Relaxed structures: F-43m AlAs(111)B on R-3m Bi2Se3(0001)

4 cells of AlAs(111)B on 4 of Bi2Se3(0001), with [1-10] along [1-210]; the film is strained by +3.5% and +3.5% in the plane and −1.5% along its normal. The learned potential PET-MAD placed the film on the substrate, for up to three pairs of terminations. DFT then relaxed up to 6 Å on each side of the interface, with the rest of the substrate held and the rest of the film rigid, and the same atoms of each slab alone.

The interface (28 Al, 28 As, 24 Bi and 36 Se atoms), relaxed in r2SCAN+rVV10:
116
Lattice="8.2951 0 0 -4.1476 7.1838 0 0 0 64" pbc="T T F"
Se 0.008 0.007 7.488
Se 4.156 0.007 7.488
Se -2.066 3.599 7.488
Se 2.082 3.599 7.488
Bi 2.08 1.204 9.027
Bi 6.228 1.204 9.027
Bi 0.006 4.795 9.027
Bi 4.154 4.795 9.027
Se 0.005 2.398 10.963
Se 4.153 2.398 10.963
Se -2.069 5.99 10.963
Se 2.079 5.99 10.963
Bi 0 0 12.882
Bi 4.148 0 12.882
Bi -2.074 3.592 12.882
Bi 2.074 3.592 12.882
Se 2.074 1.197 14.441
Se 6.221 1.197 14.441
Se 0 4.789 14.441
Se 4.148 4.789 14.441
Se 0 2.395 17.188
Se 4.148 2.395 17.188
Se -2.074 5.986 17.188
Se 2.074 5.986 17.188
Bi 0 0 18.746
Bi 4.148 0 18.746
Bi -2.074 3.592 18.746
Bi 2.074 3.592 18.746
Se 2.074 1.197 20.682
Se 6.221 1.197 20.682
Se 0 4.789 20.682
Se 4.148 4.789 20.682
Bi 0 2.395 22.617
Bi 4.148 2.395 22.617
Bi -2.074 5.986 22.617
Bi 2.074 5.986 22.617
Se 0 0 24.176
Se 4.148 0 24.176
Se -2.074 3.592 24.176
Se 2.074 3.592 24.176
Se 2.074 1.197 26.923
Se 6.221 1.197 26.923
Se 0 4.789 26.923
Se 4.148 4.789 26.923
Bi 0 2.395 28.481
Bi 4.148 2.395 28.481
Bi -2.074 5.986 28.481
Bi 2.074 5.986 28.481
Se 0.011 0.005 30.403
Se -0.006 7.177 30.392
Se 2.142 3.61 30.46
Se 6.159 3.566 30.453
Bi 4.146 4.644 32.279
Bi -0.054 4.723 32.296
Bi 6.175 1.14 32.393
Bi 2.056 1.18 32.401
Se -0.026 2.365 33.922
Se 4.136 2.4 33.934
Se 1.98 5.879 33.957
Se -1.935 6.056 34.044
Al 0.078 6.048 35.635
As 3.148 4.269 36.88
As 1.08 0.658 36.999
As 5.157 0.573 37.147
As -0.857 4.337 37.147
Al 5.166 3.124 37.671
Al 1.221 3.016 37.831
Al 3.224 6.574 37.814
Al -1.139 6.728 38.078
As 5.304 3.022 40.2
As 1.144 3.025 40.314
As 3.208 6.618 40.302
As -0.944 6.62 40.465
Al -0.931 1.826 41.067
Al 3.216 1.826 41.067
Al -3.005 5.418 41.067
Al 1.143 5.418 41.067
As -0.931 1.827 43.524
As 3.216 1.827 43.524
As -3.005 5.419 43.524
As 1.143 5.419 43.524
Al 1.143 0.629 44.289
Al 5.29 0.629 44.289
Al -0.931 4.221 44.289
Al 3.216 4.221 44.289
As 1.143 0.63 46.745
As 5.29 0.63 46.745
As -0.931 4.221 46.745
As 3.216 4.221 46.745
Al 1.143 3.024 47.51
Al 5.29 3.024 47.51
Al -0.931 6.616 47.51
Al 3.216 6.616 47.51
As 1.143 3.024 49.967
As 5.29 3.024 49.967
As -0.931 6.616 49.967
As 3.216 6.616 49.967
Al -0.931 1.826 50.732
Al 3.216 1.826 50.732
Al -3.005 5.418 50.732
Al 1.143 5.418 50.732
As -0.927 1.824 53.176
As 3.22 1.815 53.188
As -2.993 5.419 53.188
As 1.139 5.42 53.188
Al 3.221 4.218 53.893
Al 1.145 0.626 54.004
Al 5.296 0.627 54.005
Al -0.926 4.216 54.005
As 3.216 4.216 56.399
As 1.302 0.531 56.477
As 5.132 0.532 56.477
Al 0.989 2.929 56.496
Al 5.443 2.93 56.501
As -0.931 4.4 56.478
Al 3.216 6.787 56.497

The strained slab of F-43m AlAs(111)B alone (28 Al and 28 As atoms), relaxed in r2SCAN+rVV10:
56
Lattice="8.2951 0 0 -4.1476 7.1838 0 0 0 33.6" pbc="T T F"
Al 1.125 5.425 6.596
As 1.135 0.628 7.333
As 5.282 0.501 7.546
As -0.828 4.284 7.544
As 3.085 4.291 7.538
Al 5.279 3.026 8.034
Al 1.134 2.854 8.394
Al -1.084 6.698 8.399
Al 3.354 6.699 8.395
As 5.287 3.018 10.587
As 1.143 3.012 10.826
As -0.935 6.61 10.83
As 3.22 6.61 10.827
Al -0.93 1.818 11.521
Al 3.218 1.818 11.521
Al -3.003 5.41 11.521
Al 1.144 5.41 11.521
As -0.93 1.818 13.978
As 3.218 1.818 13.978
As -3.003 5.41 13.978
As 1.144 5.41 13.978
Al 1.144 0.62 14.743
Al 5.292 0.62 14.743
Al -0.93 4.212 14.743
Al 3.218 4.212 14.743
As 1.144 0.621 17.2
As 5.292 0.621 17.2
As -0.93 4.213 17.2
As 3.218 4.213 17.2
Al 1.144 3.015 17.965
Al 5.292 3.015 17.965
Al -0.93 6.607 17.965
Al 3.218 6.607 17.965
As 1.144 3.015 20.422
As 5.292 3.015 20.422
As -0.93 6.607 20.422
As 3.218 6.607 20.422
Al -0.93 1.818 21.186
Al 3.218 1.818 21.186
Al -3.003 5.41 21.186
Al 1.144 5.41 21.186
As -0.925 1.815 23.631
As 3.221 1.806 23.643
As -2.992 5.411 23.643
As 1.141 5.411 23.643
Al 3.223 4.209 24.348
Al 1.147 0.617 24.458
Al 5.298 0.618 24.459
Al -0.924 4.207 24.459
As 1.304 0.522 26.932
As 5.134 0.524 26.932
As 3.217 4.207 26.853
As -0.929 4.391 26.933
Al 0.99 2.921 26.95
Al 5.444 2.921 26.956
Al 3.217 6.778 26.951

The interface (28 Al, 28 As, 24 Bi and 36 Se atoms), relaxed in r2SCAN+rVV10:
116
Lattice="8.2951 0 0 -4.1476 7.1838 0 0 0 64.8" pbc="T T F"
Se 0.008 0.007 6.838
Se 4.156 0.007 6.838
Se -2.066 3.599 6.838
Se 2.082 3.599 6.838
Bi 2.08 1.204 8.377
Bi 6.228 1.204 8.377
Bi 0.006 4.795 8.377
Bi 4.154 4.795 8.377
Se 0.005 2.398 10.313
Se 4.153 2.398 10.313
Se -2.069 5.99 10.313
Se 2.079 5.99 10.313
Bi 0 0 12.232
Bi 4.148 0 12.232
Bi -2.074 3.592 12.232
Bi 2.074 3.592 12.232
Se 2.074 1.197 13.791
Se 6.221 1.197 13.791
Se 0 4.789 13.791
Se 4.148 4.789 13.791
Se 0 2.395 16.538
Se 4.148 2.395 16.538
Se -2.074 5.986 16.538
Se 2.074 5.986 16.538
Bi 0 0 18.097
Bi 4.148 0 18.097
Bi -2.074 3.592 18.097
Bi 2.074 3.592 18.097
Se 2.074 1.197 20.032
Se 6.221 1.197 20.032
Se 0 4.789 20.032
Se 4.148 4.789 20.032
Bi 0 2.395 21.968
Bi 4.148 2.395 21.968
Bi -2.074 5.986 21.968
Bi 2.074 5.986 21.968
Se 0 0 23.526
Se 4.148 0 23.526
Se -2.074 3.592 23.526
Se 2.074 3.592 23.526
Se 2.074 1.197 26.273
Se 6.221 1.197 26.273
Se 0 4.789 26.273
Se 4.148 4.789 26.273
Bi 0 2.395 27.832
Bi 4.148 2.395 27.832
Bi -2.074 5.986 27.832
Bi 2.074 5.986 27.832
Se 0.012 0.016 29.761
Se 4.125 0.013 29.764
Se 2.066 3.573 29.761
Se 6.215 3.595 29.761
Bi 2.07 1.198 31.707
Bi 6.218 1.205 31.695
Bi -0.009 4.787 31.695
Bi 4.145 4.789 31.685
Se -0.034 2.413 33.246
Se 4.164 2.418 33.243
Se -2.087 5.959 33.243
Se 2.065 5.991 33.26
As 4.135 0.01 36.091
As 8.187 0.015 36.086
As 2.008 3.682 36.086
Al 0.471 2.125 37.115
Al 3.558 2.129 37.112
Al 2.017 6.022 37.075
Al -2.136 6.633 37.112
As -0.095 2.452 39.479
As 4.126 2.451 39.476
As -2.131 5.981 39.476
As 2.017 6.021 39.525
Al 2.017 1.232 40.234
Al 6.164 1.211 40.247
Al -0.038 4.835 40.247
Al 4.074 4.834 40.247
As 2.024 1.228 42.705
As 6.171 1.228 42.705
As -0.05 4.82 42.705
As 4.098 4.82 42.705
Al 4.098 0.031 43.47
Al 8.245 0.031 43.47
Al 2.024 3.623 43.47
Al 6.171 3.623 43.47
As 4.098 0.031 45.927
As 8.245 0.031 45.927
As 2.024 3.623 45.927
As 6.171 3.623 45.927
Al -0.05 2.425 46.691
Al 4.098 2.425 46.691
Al -2.124 6.017 46.691
Al 2.024 6.017 46.691
As -0.05 2.426 49.148
As 4.097 2.426 49.148
As -2.124 6.018 49.148
As 2.024 6.018 49.148
Al 2.024 1.228 49.913
Al 6.171 1.228 49.913
Al -0.05 4.82 49.913
Al 4.098 4.82 49.913
As 2.024 1.228 52.37
As 6.171 1.228 52.37
As -0.05 4.82 52.37
As 4.098 4.82 52.37
Al 4.107 0.026 53.038
Al 8.238 0.026 53.037
Al 2.025 3.632 53.038
Al 6.171 3.623 53.386
As 4.114 0.019 55.476
As 8.234 0.021 55.475
As 2.026 3.638 55.477
Al 2.027 6.016 55.637
As 6.171 3.618 56.057
Al 0.199 2.28 56.505
Al 3.851 2.28 56.503
Al -2.122 6.294 56.504
As 2.023 1.22 57.983

The strained slab of F-43m AlAs(111)B alone (28 Al and 28 As atoms), relaxed in r2SCAN+rVV10:
56
Lattice="8.2951 0 0 -4.1476 7.1838 0 0 0 35.84" pbc="T T F"
As 4.123 0.019 6.971
As 8.182 0.023 6.972
As 2 3.687 6.972
Al 0.454 2.137 7.995
Al 3.56 2.142 7.993
Al 2.008 6.03 7.975
Al -2.144 6.627 7.994
As -0.097 2.454 10.368
As 4.12 2.454 10.366
As -2.136 5.985 10.367
As 2.011 6.026 10.423
Al 2.013 1.235 11.127
Al 6.16 1.215 11.141
Al -0.042 4.838 11.141
Al 4.069 4.838 11.141
As 2.02 1.228 13.601
As 6.167 1.228 13.601
As -0.054 4.82 13.601
As 4.094 4.82 13.601
Al 4.094 0.03 14.366
Al 8.241 0.03 14.366
Al 2.02 3.622 14.366
Al 6.167 3.622 14.366
As 4.094 0.031 16.823
As 8.241 0.031 16.823
As 2.02 3.623 16.823
As 6.167 3.623 16.823
Al -0.054 2.425 17.588
Al 4.094 2.425 17.588
Al -2.128 6.017 17.588
Al 2.02 6.017 17.588
As -0.054 2.425 20.044
As 4.094 2.425 20.044
As -2.128 6.017 20.044
As 2.02 6.017 20.044
Al 2.02 1.228 20.809
Al 6.168 1.228 20.809
Al -0.054 4.82 20.809
Al 4.094 4.82 20.809
As 2.02 1.228 23.266
As 6.167 1.228 23.266
As -0.054 4.82 23.266
As 4.094 4.82 23.266
Al 4.103 0.025 23.934
Al 8.234 0.026 23.933
Al 2.021 3.632 23.934
Al 6.168 3.623 24.282
As 4.11 0.019 26.372
As 8.23 0.02 26.371
As 2.022 3.638 26.373
Al 2.023 6.016 26.533
As 6.167 3.618 26.953
Al 0.195 2.279 27.401
Al 3.847 2.28 27.399
Al -2.126 6.294 27.4
As 2.019 1.22 28.879
